RbYCuN2 (P-4m2)

RbYCuN2 was derived from RbScCuN2 (P-4m2; itself a randomly generated crystal) by replacing Sc by Y.

LDA: plane-wave DFT (VASP), gave the structure
SevenNet-0: machine-learned potential, relaxed for itself

Computing times, on virtual CPUs of a shared server
Method | k-points | One run
LDA (VASP) | 9×9×6 | 5.7 min on 2 CPUs
SevenNet-0 | n/a | under 1 s on 1 CPU
One run is the wall time to compute the 5-atom cell from scratch, at fixed geometry with those k-points, plus any analysis of its bands, orbitals and charges, which differs between methods.

A machine-learned potential finds that this structure, once disturbed, distorts and gains at least 94 meV per atom. The density of states is a broadened average over interpolated bands, and can be 20% or more from the value at the Fermi level itself. The spins were started parallel, and another order may lie lower.

The crystal is tetragonal (P-4m2). Its primitive cell in POSCAR format:
RbYCuN2
1.0
3.9968 0 0
0 3.9968 0
0 0 6.1861
N Y Cu Rb
2 1 1 1
Direct
0.5 0 0.8584
0 0.5 0.1416
0.5 0.5 0
0 0 0
0 0 0.5

Method | Formation energy (eV/atom) | Spin moment per atom (μB) | Volume per atom (Å³) | Density of states at E_F (states/eV per atom)
LDA | −0.452 | 0.05 | 19.76 | 0.72
SevenNet-0 | −0.256 | n/a | 21.44 | n/a

It has no band gap in LDA, and the states at the Fermi level are mainly N p and Cu d. Local-orbital PBE in the program CP2K disagrees on the density of states at E_F, giving 0.19 states/eV per atom.

At 0 K, SevenNet-0 finds it unstable, with imaginary vibration at the zone centre (down to 232i cm⁻¹).